Relaxed structures: P2/c Lu2WO6(001) on Pm-3m BaSnO3(110)

2 cells of Lu2WO6(001) on 3 of BaSnO3(110), with [100] along [1-11]; the film is strained by −3.0% and −4.2% in the plane and +3.4% along its normal. The learned potential PET-MAD placed the film on the substrate, for up to three pairs of terminations. DFT then relaxed up to 6 Å on each side of the interface, with the rest of the substrate held and the rest of the film rigid, and the same atoms of each slab alone.

The interface (21 Ba, 32 Lu, 159 O, 21 Sn and 16 W atoms), relaxed in r2SCAN+rVV10:
249
Lattice="4.1233 5.8312 0 -8.2465 5.8312 0 0 0 57.6" pbc="T T F"
O -6.184 4.471 7.155
O -2.061 4.47 7.155
O 2.063 4.471 7.155
Ba -4.122 5.684 8.163
Ba 0.001 5.684 8.163
Ba -4.122 11.515 8.163
O 0.001 2.621 8.307
O -4.122 8.452 8.307
O 0.001 8.452 8.307
Sn -2.06 2.974 8.404
Sn 2.063 2.974 8.404
Sn -2.06 8.805 8.404
O -6.185 7.136 9.602
O -2.061 7.136 9.602
O 2.062 7.136 9.602
O -2.065 4.23 9.975
O 2.058 4.23 9.975
O -2.065 10.061 9.975
O -0.001 0.017 11.234
Sn -6.185 5.826 11.238
O -4.124 5.848 11.234
Sn -2.062 5.826 11.238
O -0.001 5.848 11.234
Sn 2.061 5.826 11.238
Ba -0.002 2.889 11.285
Ba -4.126 8.72 11.285
Ba -0.003 8.72 11.285
O -2.062 1.458 12.707
O -6.185 4.373 12.707
O -2.062 4.373 12.707
O 2.062 4.373 12.707
O -6.185 7.289 12.707
O -2.062 7.289 12.707
Ba 0 0 14.165
O -4.123 2.916 14.165
Sn -2.062 2.916 14.165
O 0 2.916 14.165
Sn 2.062 2.916 14.165
Ba -4.123 5.831 14.165
Ba 0 5.831 14.165
O -4.123 8.747 14.165
Sn -2.062 8.747 14.165
O -2.062 1.458 15.623
O -6.185 4.373 15.623
O -2.062 4.373 15.623
O 2.062 4.373 15.623
O -6.185 7.289 15.623
O -2.062 7.289 15.623
O 0 0 17.08
Ba -4.123 2.916 17.08
Ba 0 2.916 17.08
Sn -6.185 5.831 17.08
O -4.123 5.831 17.08
Sn -2.062 5.831 17.08
O 0 5.831 17.08
Sn 2.062 5.831 17.08
Ba -4.123 8.747 17.08
O -2.062 1.458 18.538
O -6.185 4.373 18.538
O -2.062 4.373 18.538
O 2.062 4.373 18.538
O -6.185 7.289 18.538
O -2.062 7.289 18.538
Ba 0 0 19.996
O -4.123 2.916 19.996
Sn -2.062 2.916 19.996
O 0 2.916 19.996
Sn 2.062 2.916 19.996
Ba -4.123 5.831 19.996
Ba 0 5.831 19.996
O -4.123 8.747 19.996
Sn -2.062 8.747 19.996
O -2.062 1.458 21.454
O -6.185 4.373 21.454
O -2.062 4.373 21.454
O 2.062 4.373 21.454
O -6.185 7.289 21.454
O -2.062 7.289 21.454
O 0.011 0.055 22.895
Ba -4.116 2.911 22.91
Ba -0.016 2.904 22.852
O -4.132 5.745 22.917
Sn -2.057 5.838 22.894
O 0.004 5.835 22.905
Sn 2.074 5.844 22.914
Ba -4.12 8.726 22.877
Sn -6.199 5.808 22.955
O 2.187 4.337 24.315
O -1.991 4.401 24.331
O 1.97 7.298 24.348
O -2.143 7.299 24.375
O -2.273 10.126 24.409
O -5.96 7.169 24.489
O 0.036 2.491 25.503
O -4.092 3.001 25.714
Sn 1.977 2.925 25.753
Sn -1.949 2.997 25.799
Ba -3.973 5.697 25.821
Ba -0.017 6.072 25.796
Sn -2.051 8.729 25.893
Ba 3.981 5.721 26.033
O -4.32 8.525 26.367
O 1.528 4.262 27.115
O -6.1 4.571 27.136
O -2.044 1.54 27.178
O -1.568 4.378 27.203
O -2.144 7.348 27.316
O -6.072 6.761 28.544
Lu 0.07 4.386 28.592
O 3.168 5.544 28.631
Lu -3.869 7.558 28.582
O -4.05 5.245 28.729
O -0.235 2.347 28.916
W -1.77 1.276 29
W -5.899 4.931 28.977
O 0.535 6.47 28.952
O -3.212 9.484 29.101
O -2.622 2.553 30.268
O 1.393 4.006 30.345
O -2.719 6.929 30.311
O -5.059 3.765 30.444
Lu -0.653 7.428 30.455
Lu -4.753 10.315 30.507
Lu 1.11 1.794 30.584
Lu -2.994 4.677 30.587
O -6.783 5.535 30.564
O -0.872 5.032 30.7
O -4.943 8.008 30.728
O -0.939 0.763 30.81
O -0.012 2.873 32.142
W 0.443 4.64 32.075
O -4.119 5.781 32.097
O 0.366 6.64 32.142
W -3.67 7.572 32.087
O -3.727 9.546 32.215
Lu -1.842 1.736 32.444
Lu -5.949 4.624 32.421
O 2.216 4.841 32.522
O -1.871 7.833 32.472
O -2.46 3.841 32.722
O -6.513 6.772 32.762
O -0.078 4.81 33.868
O -4.202 7.725 33.868
O -0.619 0.872 34.053
O -4.742 3.787 34.053
Lu -0.714 6.916 34.164
Lu -4.837 9.831 34.164
O 1.189 7.841 34.411
O -2.935 10.757 34.411
O 1.57 2.882 34.477
W -2.97 4.02 34.492
O -2.553 5.797 34.477
W -7.093 6.935 34.492
O -1.728 3.592 35.873
O 2.468 4.944 35.879
O -5.851 6.507 35.873
O -1.656 7.86 35.879
Lu 0.43 3.962 36.078
Lu -3.693 6.878 36.078
Lu 2.272 7.039 36.066
Lu -1.852 9.955 36.066
O 0.19 1.718 36.254
O -3.933 4.634 36.254
O 0.067 6.114 36.267
O -4.057 9.029 36.267
O 1.876 3.228 37.647
O -2.247 6.144 37.647
W -0.753 7.188 37.629
W -4.877 10.104 37.629
O 1.137 7.796 37.718
O -2.986 10.712 37.718
Lu -2.723 4.068 37.97
Lu -6.846 6.983 37.97
O 3.002 6.03 38.066
O -1.122 8.946 38.066
O -0.513 4.141 38.268
O -4.636 7.056 38.268
O -0.445 6.753 39.411
O -4.568 9.669 39.411
O 0.17 1.949 39.615
O -3.954 4.865 39.615
Lu 1.766 6.826 39.712
Lu -2.357 9.742 39.712
O -2.089 3.093 39.965
O 1.292 4.751 40.036
O -6.213 6.009 39.965
O -2.831 7.667 40.036
W -0.201 3.707 40.051
W -4.324 6.623 40.051
O -1.021 4.782 41.414
O 2.981 6.258 41.425
O -5.145 7.697 41.414
O -1.142 9.173 41.425
Lu -3.225 3.856 41.614
Lu 2.743 4.016 41.603
Lu -7.348 6.772 41.614
Lu -1.381 6.932 41.603
O 0.701 3.036 41.797
O -3.422 5.952 41.797
O 0.774 7.3 41.805
O -3.349 10.215 41.805
O 1.6 5.096 43.201
W 2.019 6.874 43.186
O -2.523 8.012 43.201
W -2.105 9.79 43.186
O -2.14 3.051 43.267
O -6.263 5.967 43.267
Lu -0.237 3.976 43.516
Lu -4.36 6.892 43.516
O -0.331 1.274 43.621
O -4.454 4.19 43.621
O -0.866 6.084 43.815
O -4.989 8.999 43.815
O 1.459 7.076 44.948
O -2.665 9.992 44.948
O 0.975 3.032 45.107
O -3.148 5.947 45.107
Lu -3.27 3.41 45.302
Lu -7.393 6.326 45.302
O 3.149 5.108 45.509
O -0.974 8.024 45.509
O -1.285 4.258 45.565
W -1.41 6.252 45.57
O -5.408 7.174 45.565
W -5.533 9.168 45.57
O -0.143 1.387 46.966
O -4.266 4.303 46.966
Lu 2.026 6.265 47.038
Lu -2.097 9.181 47.038
O -0.243 5.961 47.119
O -4.367 8.876 47.119
O 1.623 4.063 47.233
O -2.5 6.979 47.233
Lu -0.408 3.426 47.361
Lu -4.531 6.342 47.361
O -2.558 2.514 47.526
O -6.681 5.43 47.526
O 3.145 5.629 48.87
Lu -1.529 6.379 48.926
O -0.978 8.544 48.87
Lu -5.652 9.295 48.926
W -3.332 3.576 48.952
O -1.425 4.298 48.957
W -7.456 6.492 48.952
O -5.548 7.214 48.957
O 0.558 2.488 49.303
O -3.565 5.403 49.303
O -3.046 2.698 50.392
O -7.17 5.613 50.392

The strained slab of P2/c Lu2WO6(001) alone (32 Lu, 96 O and 16 W atoms), relaxed in r2SCAN+rVV10:
144
Lattice="4.1233 5.8312 0 -8.2465 5.8312 0 0 0 38.4" pbc="T T F"
O -2.008 2.3 7.673
O -6.133 5.215 7.673
O 2.637 5.481 8.805
O -1.486 8.396 8.805
W -1.727 1.479 9.148
W -5.85 4.394 9.148
Lu 0.598 4.519 9.149
Lu -3.525 7.435 9.149
O 0.034 2.367 9.233
O -4.089 5.283 9.234
O 0.505 6.577 9.172
O -3.618 9.493 9.172
O -2.517 2.566 10.553
O -6.64 5.481 10.553
Lu -0.537 7.481 10.715
Lu -4.66 10.396 10.715
O 1.564 3.911 10.823
O -2.56 6.827 10.823
O -0.708 4.926 10.931
O -4.831 7.842 10.931
Lu 1.152 1.723 11.035
Lu -2.972 4.639 11.035
O -0.798 0.769 11.106
O -4.922 3.684 11.106
O 0.02 2.867 12.532
W 0.475 4.64 12.471
O -4.103 5.782 12.532
O 0.348 6.63 12.487
W -3.649 7.556 12.472
O -3.775 9.546 12.487
Lu -1.801 1.665 12.749
Lu -5.925 4.58 12.748
O 2.216 4.937 12.942
O -1.907 7.853 12.942
O -2.399 3.817 13.09
O -6.522 6.732 13.09
O -0.072 4.807 14.229
O -4.195 7.723 14.229
O -0.612 0.869 14.414
O -4.735 3.785 14.414
Lu -0.707 6.913 14.524
Lu -4.83 9.829 14.524
O 1.577 2.879 14.837
O -2.546 5.795 14.837
O 1.195 7.839 14.771
O -2.928 10.754 14.771
W -2.963 4.017 14.853
W -7.086 6.933 14.853
O -1.721 3.589 16.234
O 2.474 4.942 16.24
O -5.844 6.505 16.234
O -1.649 7.857 16.24
Lu 0.437 3.96 16.438
Lu -3.686 6.875 16.438
Lu 2.278 7.037 16.427
Lu -1.845 9.952 16.427
O 0.197 1.715 16.614
O -3.927 4.631 16.614
O 0.073 6.111 16.627
O -4.05 9.027 16.627
O 1.883 3.225 18.007
O -2.241 6.141 18.007
W -0.747 7.186 17.989
W -4.87 10.101 17.989
O 1.144 7.794 18.079
O -2.979 10.709 18.079
Lu -2.716 4.065 18.331
Lu -6.839 6.981 18.331
O 3.008 6.028 18.427
O -1.115 8.943 18.427
O -0.506 4.138 18.629
O -4.63 7.053 18.629
O -0.438 6.751 19.771
O -4.561 9.666 19.771
O 0.176 1.947 19.976
O -3.947 4.862 19.976
Lu 1.773 6.823 20.072
Lu -2.35 9.739 20.072
O -2.083 3.09 20.326
O -6.206 6.006 20.326
W -0.194 3.704 20.412
O 1.299 4.748 20.396
W -4.318 6.62 20.412
O -2.824 7.664 20.396
O -1.015 4.779 21.774
O 2.988 6.255 21.786
O -5.138 7.694 21.774
O -1.136 9.171 21.786
Lu -3.218 3.854 21.974
Lu 2.749 4.013 21.963
Lu -7.341 6.769 21.974
Lu -1.374 6.929 21.963
O 0.708 3.033 22.157
O -3.415 5.949 22.157
O 0.781 7.297 22.165
O -3.343 10.213 22.165
W 2.025 6.872 23.547
W -2.098 9.787 23.547
O -2.133 3.048 23.628
O 1.607 5.093 23.561
O -6.256 5.964 23.628
O -2.516 8.009 23.561
Lu -0.23 3.974 23.876
Lu -4.353 6.889 23.876
O -0.324 1.272 23.981
O -4.447 4.187 23.981
O -0.859 6.081 24.175
O -4.983 8.997 24.175
O 1.465 7.074 25.308
O -2.658 9.989 25.308
O 0.982 3.029 25.468
O -3.142 5.945 25.468
Lu -3.263 3.408 25.663
Lu -7.387 6.323 25.663
O -1.278 4.256 25.926
O 3.156 5.105 25.869
W -1.403 6.25 25.93
O -5.401 7.171 25.926
O -0.967 8.021 25.869
W -5.527 9.165 25.93
O -0.136 1.385 27.326
O -4.26 4.3 27.326
Lu 2.033 6.263 27.398
Lu -2.09 9.178 27.398
O -0.237 5.958 27.48
O -4.36 8.874 27.48
O 1.63 4.06 27.594
O -2.493 6.976 27.594
Lu -0.401 3.424 27.722
Lu -4.524 6.339 27.722
O -2.551 2.512 27.887
O -6.674 5.427 27.887
O 3.152 5.626 29.231
O -0.971 8.542 29.231
W -3.326 3.573 29.313
O -1.418 4.296 29.318
Lu -1.523 6.377 29.286
W -7.449 6.489 29.313
O -5.541 7.212 29.318
Lu -5.646 9.292 29.286
O 0.565 2.485 29.663
O -3.559 5.401 29.663
O -3.04 2.695 30.753
O -7.163 5.611 30.753

The interface (21 Ba, 32 Lu, 159 O, 21 Sn and 16 W atoms), relaxed in r2SCAN+rVV10:
249
Lattice="4.1233 5.8312 0 -8.2465 5.8312 0 0 0 56" pbc="T T F"
O -6.184 4.471 6.749
O -2.061 4.47 6.749
O 2.063 4.471 6.749
Ba -4.122 5.684 7.757
Ba 0.001 5.684 7.757
Ba -4.122 11.515 7.757
O 0.001 2.621 7.901
O -4.122 8.452 7.901
O 0.001 8.452 7.901
Sn -2.06 2.974 7.998
Sn 2.063 2.974 7.998
Sn -2.06 8.805 7.998
O -6.185 7.136 9.196
O -2.061 7.136 9.196
O 2.062 7.136 9.196
O -2.065 4.23 9.569
O 2.058 4.23 9.569
O -2.065 10.061 9.569
O -0.001 0.017 10.828
Sn -6.185 5.826 10.832
O -4.124 5.848 10.828
Sn -2.062 5.826 10.832
O -0.001 5.848 10.828
Sn 2.061 5.826 10.832
Ba -0.002 2.889 10.879
Ba -4.126 8.72 10.879
Ba -0.003 8.72 10.879
O -2.062 1.458 12.301
O -6.185 4.373 12.301
O -2.062 4.373 12.301
O 2.062 4.373 12.301
O -6.185 7.289 12.301
O -2.062 7.289 12.301
Ba 0 0 13.759
O -4.123 2.916 13.759
Sn -2.062 2.916 13.759
O 0 2.916 13.759
Sn 2.062 2.916 13.759
Ba -4.123 5.831 13.759
Ba 0 5.831 13.759
O -4.123 8.747 13.759
Sn -2.062 8.747 13.759
O -2.062 1.458 15.217
O -6.185 4.373 15.217
O -2.062 4.373 15.217
O 2.062 4.373 15.217
O -6.185 7.289 15.217
O -2.062 7.289 15.217
O 0 0 16.674
Ba -4.123 2.916 16.674
Ba 0 2.916 16.674
Sn -6.185 5.831 16.674
O -4.123 5.831 16.674
Sn -2.062 5.831 16.674
O 0 5.831 16.674
Sn 2.062 5.831 16.674
Ba -4.123 8.747 16.674
O -2.062 1.458 18.132
O -6.185 4.373 18.132
O -2.062 4.373 18.132
O 2.062 4.373 18.132
O -6.185 7.289 18.132
O -2.062 7.289 18.132
Ba 0 0 19.59
O -4.123 2.916 19.59
Sn -2.062 2.916 19.59
O 0 2.916 19.59
Sn 2.062 2.916 19.59
Ba -4.123 5.831 19.59
Ba 0 5.831 19.59
O -4.123 8.747 19.59
Sn -2.062 8.747 19.59
O -2.062 1.458 21.048
O -6.185 4.373 21.048
O -2.062 4.373 21.048
O 2.062 4.373 21.048
O -6.185 7.289 21.048
O -2.062 7.289 21.048
Ba -4.132 8.721 22.444
O 0.006 0.022 22.486
Ba 0.012 2.937 22.476
Sn -6.161 5.839 22.487
O -4.112 5.847 22.496
O -0.016 5.774 22.513
Sn 2.054 5.834 22.487
Ba -0.013 8.711 22.51
Sn -2.073 5.808 22.576
O 2.099 4.326 23.817
O -6.21 7.313 23.897
O -2.273 4.261 24.016
O -6.119 4.378 23.967
O 1.981 7.253 24.041
O -1.899 7.189 24.097
O -4.106 8.347 25.134
Ba 0.093 0.235 25.229
O 0.052 2.974 25.271
Sn -6.074 8.825 25.352
Sn -2.211 8.798 25.42
Sn -1.988 2.878 25.506
Ba -4.26 5.738 25.638
Ba 0.203 5.694 25.562
O -0.3 8.494 25.961
O 2.615 4.587 26.474
O -2.006 4.527 26.744
O -6.177 7.299 26.751
O -2.552 10.128 26.89
O -2.269 1.69 27.078
O -2.772 6.83 27.944
O 0.978 3.595 28.082
Lu 0.022 7.971 28.111
Lu -4.282 10.527 28.11
O 0.204 0.952 28.448
O -3.946 4.26 28.377
O -0.458 5.865 28.388
W -2.246 5.152 28.488
W -6.522 7.874 28.522
O -4.764 8.58 28.565
O -1.459 3.876 29.708
Lu 0.719 4.821 29.906
O 2.777 5.283 29.881
O -5.652 6.712 29.86
Lu -3.353 7.796 29.942
O -1.268 8.303 29.861
Lu -1.029 1.691 30.132
Lu -5.156 4.672 30.189
O -3.08 5.705 30.247
O 0.953 7.253 30.18
O -3.191 10.098 30.2
O 0.917 2.706 30.328
O -0.275 5.626 31.639
W -0.327 7.614 31.594
W -4.493 10.483 31.6
O 0.081 0.595 31.657
O -3.987 3.56 31.664
O -4.41 8.501 31.674
Lu -2.171 4.697 31.949
Lu -6.323 7.577 31.936
O -2.1 7.416 32.02
O 1.99 4.441 32.054
O -1.576 2.581 32.235
O -5.714 5.469 32.254
O 0.192 7.426 33.38
O -3.931 10.342 33.38
O 0.733 2.617 33.565
O -3.391 5.533 33.565
Lu 0.828 5.32 33.675
Lu -3.296 8.236 33.675
O -1.075 4.395 33.922
O -5.198 7.31 33.922
W -1.039 2.385 34.004
W -5.162 5.301 34.004
O 2.667 6.439 33.988
O -1.456 9.354 33.988
O -2.281 2.813 35.385
O 1.77 4.376 35.391
O -6.404 5.729 35.385
O -2.354 7.292 35.391
Lu -2.158 5.197 35.578
Lu -6.281 8.112 35.578
Lu -0.316 8.274 35.589
Lu -4.439 11.189 35.589
O -0.076 1.771 35.765
O -4.199 4.687 35.765
O 0.047 6.122 35.778
O -4.076 9.038 35.778
W 0.867 5.048 37.14
W -3.256 7.963 37.14
O -1.023 4.44 37.23
O 2.361 6.092 37.158
O -5.147 7.355 37.23
O -1.762 9.008 37.158
Lu -1.286 2.337 37.482
Lu -5.41 5.253 37.482
O 1.236 3.29 37.578
O -2.888 6.206 37.578
O 0.627 8.095 37.78
O -3.496 11.011 37.78
O 0.559 5.483 38.922
O -3.565 8.398 38.922
O -0.056 1.54 39.127
O -4.179 4.456 39.127
Lu -1.652 5.41 39.223
Lu -5.776 8.326 39.223
O -1.92 3.312 39.477
O 2.945 4.569 39.547
O -6.043 6.227 39.477
O -1.178 7.485 39.547
W -3.808 2.698 39.563
W -7.931 5.613 39.563
O 1.256 3.063 40.937
O -2.867 5.978 40.937
O 1.135 7.455 40.925
O -2.988 10.37 40.925
Lu -0.784 2.548 41.125
Lu 1.495 5.304 41.114
Lu -4.908 5.464 41.125
Lu -2.628 8.22 41.114
O -0.587 0.453 41.308
O -4.71 3.369 41.308
O -0.66 4.936 41.316
O -4.783 7.852 41.316
O 2.637 4.224 42.712
W -1.905 5.361 42.698
O -1.486 7.14 42.712
W -6.028 8.277 42.698
O -1.869 3.354 42.779
O -5.993 6.269 42.779
Lu 0.351 8.26 43.027
Lu -3.772 11.175 43.027
O 0.445 2.215 43.132
O -3.678 5.13 43.132
O 0.98 6.152 43.326
O -3.143 9.068 43.326
O -1.362 5.169 44.449
O -5.485 8.084 44.449
O 3.314 6.245 44.739
O -0.809 9.16 44.739
Lu -0.777 3.057 44.793
Lu -4.901 5.972 44.793
O -2.692 2.149 45.062
O 1.065 4.208 45.07
O -6.815 5.064 45.062
W 1.521 5.982 45.091
O -3.059 7.124 45.07
W -2.603 8.898 45.091
O 0.202 6.427 46.413
O -3.921 9.342 46.413
O 0.18 2.166 46.632
O -3.943 5.082 46.632
Lu -1.872 6.006 46.679
Lu -5.995 8.921 46.679
Lu -3.791 2.867 46.868
O -1.625 3.787 46.894
O 2.317 5.414 46.891
Lu -7.914 5.783 46.868
O -5.748 6.703 46.894
O -1.807 8.33 46.891
W -0.832 2.58 48.236
W -4.955 5.496 48.236
Lu 0.79 5.797 48.533
Lu -3.333 8.712 48.533
O -2.573 2.026 48.583
O -6.696 4.942 48.583
O -1.152 6.322 48.596
O -5.275 9.238 48.596
O -0.218 1.013 48.811
O -4.342 3.929 48.811
O 0.025 3.79 49.196
O -4.098 6.706 49.196

The strained slab of P2/c Lu2WO6(001) alone (32 Lu, 96 O and 16 W atoms), relaxed in r2SCAN+rVV10:
144
Lattice="4.1233 5.8312 0 -8.2465 5.8312 0 0 0 35.84" pbc="T T F"
O -5.812 7.189 6.7
O -3.335 3.892 7.81
O 1.413 3.751 7.889
Lu 3.247 5.069 7.92
O -2.783 6.686 7.984
O 2.066 6.835 8
W -6.224 7.838 8.228
O -0.521 5.573 8.285
Lu 0.221 7.615 8.27
O 0.506 0.849 8.399
O -4.506 8.862 8.397
W -2.29 5.104 8.636
O -5.368 6.773 9.652
O -1.189 8.398 9.726
Lu -0.95 1.633 9.937
O -1.447 3.823 9.883
Lu 0.723 4.69 9.94
O 2.806 5.207 9.936
Lu -3.353 7.9 9.852
O 0.954 2.659 10.214
O -3.121 5.624 10.246
Lu -5.239 4.724 10.312
O 0.935 7.198 10.276
O -3.13 10.082 10.396
O 0.068 0.603 11.647
W -0.321 7.61 11.647
W -4.49 10.486 11.643
O -4.026 3.569 11.705
O -0.293 5.606 11.669
O -4.418 8.475 11.678
O -2.107 7.453 11.945
Lu -6.363 7.672 11.913
Lu -2.145 4.612 11.983
O 1.963 4.372 12.081
O -1.615 2.54 12.297
O -5.704 5.53 12.264
O 0.189 7.416 13.408
O -3.934 10.331 13.408
O 0.729 2.607 13.593
O -3.394 5.522 13.593
Lu 0.824 5.31 13.703
Lu -3.299 8.225 13.703
W -1.043 2.375 14.032
O -1.078 4.384 13.95
W -5.166 5.29 14.032
O 2.664 6.428 14.016
O -5.201 7.3 13.95
O -1.46 9.344 14.016
O -2.285 2.802 15.413
O 1.766 4.365 15.419
O -6.408 5.718 15.413
O -2.357 7.281 15.419
Lu -2.161 5.186 15.606
Lu -6.284 8.102 15.606
Lu -0.32 8.263 15.617
Lu -4.443 11.179 15.617
O -0.079 1.76 15.794
O -4.202 4.676 15.794
O 0.044 6.111 15.806
O -4.079 9.027 15.806
W 0.864 5.037 17.168
O 2.358 6.082 17.186
W -3.259 7.953 17.168
O -1.765 8.997 17.186
O -1.027 4.429 17.258
O -5.15 7.345 17.258
Lu -1.29 2.327 17.51
Lu -5.413 5.242 17.51
O 1.232 3.279 17.606
O -2.891 6.195 17.606
O 0.624 8.085 17.808
O -3.5 11 17.808
O 0.555 5.472 18.951
O -3.568 8.388 18.951
O -0.059 1.529 19.155
O -4.182 4.445 19.155
Lu -1.656 5.399 19.252
Lu -5.779 8.315 19.252
O -1.923 3.301 19.505
O -6.046 6.217 19.505
O 2.942 4.559 19.575
O -1.181 7.474 19.575
W 0.312 8.518 19.591
W -3.811 11.434 19.591
O 1.253 3.052 20.965
O -2.87 5.968 20.965
O 1.132 7.444 20.953
O -2.991 10.36 20.953
Lu 1.491 5.294 21.143
Lu -2.632 8.209 21.143
Lu -0.788 2.538 21.153
Lu -4.911 5.454 21.153
O -0.591 0.443 21.336
O -4.714 3.358 21.336
O -0.663 4.926 21.344
O -4.787 7.841 21.344
O 2.634 4.214 22.741
W -1.908 5.351 22.726
O -1.489 7.129 22.741
W -6.031 8.266 22.726
O -1.873 3.343 22.807
O -5.996 6.259 22.807
Lu 0.348 8.249 23.055
Lu -3.776 11.165 23.055
O 0.441 2.204 23.161
O -3.682 5.12 23.161
O 0.977 6.142 23.354
O -3.146 9.057 23.354
O -1.365 5.158 24.477
O -5.489 8.074 24.477
Lu -0.781 3.046 24.821
Lu -4.904 5.962 24.821
O 3.311 6.234 24.767
O -0.813 9.149 24.767
O -2.695 2.138 25.091
O 1.061 4.198 25.099
O -6.818 5.054 25.091
W 1.517 5.971 25.119
O -3.062 7.113 25.099
W -2.606 8.887 25.119
O 0.199 6.416 26.441
O -3.925 9.332 26.441
O 0.177 2.155 26.66
O -3.947 5.071 26.66
Lu -1.875 5.995 26.707
Lu -5.998 8.911 26.707
Lu -3.794 2.857 26.896
O -1.628 3.776 26.922
O 2.313 5.404 26.919
Lu -7.917 5.772 26.896
O -5.752 6.692 26.922
O -1.81 8.319 26.919
W -0.835 2.57 28.264
W -4.959 5.485 28.264
O -2.577 2.016 28.611
O -6.7 4.931 28.611
Lu 0.786 5.786 28.561
O -1.155 6.312 28.625
Lu -3.337 8.702 28.561
O -5.279 9.227 28.625
O -0.222 1.003 28.84
O -4.345 3.918 28.84
O 0.021 3.78 29.225
O -4.102 6.695 29.225
